Relaxed surfaces of K3Ca2Cl7 (I4/mmm)

Miller indices refer to the conventional cell with roughly a = 5.3 Å, c = 26.1 Å. A slab's termination, or an adsorbate's site, needn't be the most stable one. Unless it was free, the lattice is the bulk crystal's, which may come from another functional.

A (001) slab (2 Ca, 7 Cl and 3 K atoms), relaxed in r2SCAN+rVV10 with the first 2 atoms held:
12
Lattice="5.2934 0 0 0 5.2934 0 0 0 26.2258" pbc="T T F"
Cl 0 0 13.113
K 2.647 2.647 13.113
Cl 0 0 7.785
K 2.647 2.647 8.415
Ca 0 0 10.41
Cl 2.647 0 10.549
Cl 0 2.647 10.549
Cl 2.647 0 15.677
Cl 0 2.647 15.677
Ca 0 0 15.816
K 2.647 2.647 17.81
Cl 0 0 18.44

A (101) slab (8 Ca, 28 Cl and 12 K atoms), relaxed in r2SCAN+rVV10 with the first 14 atoms held:
48
Lattice="10.5867 0 0 -2.6467 13.3381 0 0 0 25.9362" pbc="T T F"
Cl 2.647 4.702 11.432
Cl 7.94 4.702 11.432
K 2.647 7.651 12.029
K 7.94 7.651 12.029
Cl 0 9.77 12.458
Cl 5.293 9.77 12.458
K 2.647 12.288 12.968
K 7.94 12.288 12.968
Cl 2.647 1.468 13.478
Cl 7.94 1.468 13.478
K 0 3.586 13.907
K 5.293 3.586 13.907
Cl 0 6.536 14.504
Cl 5.293 6.536 14.504
Cl 2.255 2.676 8.287
Cl 8.314 2.679 8.29
K -0.005 0.388 8.476
Cl 7.937 10.322 9.088
K 5.319 4.54 9.312
K -0.005 4.593 9.374
Cl -0.058 7.517 9.795
Cl 5.341 7.48 9.782
Ca -0.03 10.118 9.847
Ca 5.323 10.097 9.845
Cl 2.649 10.365 9.824
Cl -0.314 12.74 10.383
Cl 5.599 12.73 10.382
Ca 2.644 2.074 10.826
Ca 7.94 2.067 10.827
Cl 5.292 1.886 11.042
Cl -0.002 1.992 11.226
Cl 2.649 9.246 14.71
Cl 7.941 9.351 14.894
Ca 0.002 9.163 15.11
Ca 5.294 9.17 15.109
Cl 0.314 11.835 15.553
Cl 4.988 11.846 15.555
Cl -0.002 0.872 16.112
Ca 2.676 1.12 16.089
Ca 7.911 1.14 16.091
Cl 2.704 3.72 16.141
Cl 7.893 3.757 16.154
K 2.652 6.644 16.562
K 7.915 6.697 16.624
Cl 5.297 0.916 16.848
K 2.652 10.85 17.461
Cl 0.391 8.562 17.649
Cl 4.919 8.559 17.647

A (100) slab (8 Ca, 28 Cl and 12 K atoms), relaxed in r2SCAN+rVV10 with the first 24 atoms held:
48
Lattice="5.2934 0 0 0 26.1458 0 0 0 23.5" pbc="T T F"
Cl 2.647 0 10.427
Cl 0 2.569 10.427
Ca 2.647 2.692 10.427
Cl 2.647 5.333 10.427
K 2.647 8.342 10.427
Cl 0 10.504 10.427
K 2.647 13.073 10.427
Cl 0 15.642 10.427
K 2.647 17.803 10.427
Cl 2.647 20.813 10.427
Ca 2.647 23.454 10.427
Cl 0 23.576 10.427
K 0 0 13.073
Cl 2.647 2.569 13.073
K 0 4.73 13.073
Cl 0 7.74 13.073
Ca 0 10.381 13.073
Cl 2.647 10.504 13.073
Cl 0 13.073 13.073
Cl 2.647 15.642 13.073
Ca 0 15.765 13.073
Cl 0 18.406 13.073
K 0 21.415 13.073
Cl 2.647 23.576 13.073
Cl 2.647 2.638 7.754
Ca 0 10.375 7.802
Cl 2.647 10.455 7.801
Cl 0 13.073 7.78
Cl 2.647 15.691 7.801
Ca 0 15.771 7.802
Cl 2.647 23.508 7.754
Cl 0 7.76 8.188
Cl 0 18.386 8.188
K 0 4.781 8.264
K 0 21.365 8.264
K 0 0 8.405
K 2.647 13.073 15.095
K 2.647 8.292 15.236
K 2.647 17.854 15.236
Cl 2.647 5.313 15.312
Cl 2.647 20.833 15.312
Cl 2.647 0 15.72
Cl 0 2.618 15.699
Ca 2.647 2.698 15.698
Cl 0 10.435 15.746
Cl 0 15.711 15.746
Ca 2.647 23.448 15.698
Cl 0 23.528 15.699

A (110) slab (6 Ca, 21 Cl and 9 K atoms), relaxed in r2SCAN+rVV10 with the first 16 atoms held:
36
Lattice="7.4859 0 0 -3.743 13.0729 0 0 0 26.7889" pbc="T T F"
Cl 1.871 2.569 11.523
Cl 5.614 2.569 11.523
Cl -1.871 10.504 11.523
Cl 1.871 10.504 11.523
Cl 0 0 13.394
K 3.743 0 13.394
Ca 0 2.692 13.394
K 3.743 4.73 13.394
Cl 0 5.333 13.394
Cl 3.743 7.74 13.394
K 0 8.342 13.394
Ca 3.743 10.381 13.394
Cl 1.871 2.569 15.266
Cl 5.614 2.569 15.266
Cl -1.871 10.504 15.266
Cl 1.871 10.504 15.266
Cl 1.279 2.536 8.201
Cl -2.463 10.537 8.201
Cl 4.273 0 9.314
Ca 3.56 2.627 9.495
Ca -0.183 10.446 9.495
Cl 4.142 5.209 9.728
Cl 0.399 7.864 9.728
K 0.091 0 9.895
K -0.079 4.821 9.964
K 3.664 8.252 9.964
K -0.079 4.821 16.824
K 3.664 8.252 16.824
K 0.091 0 16.894
Cl 4.142 5.209 17.061
Cl 0.399 7.864 17.061
Ca 3.56 2.627 17.294
Ca -0.183 10.446 17.294
Cl 4.273 0 17.475
Cl 1.279 2.536 18.588
Cl -2.463 10.537 18.588
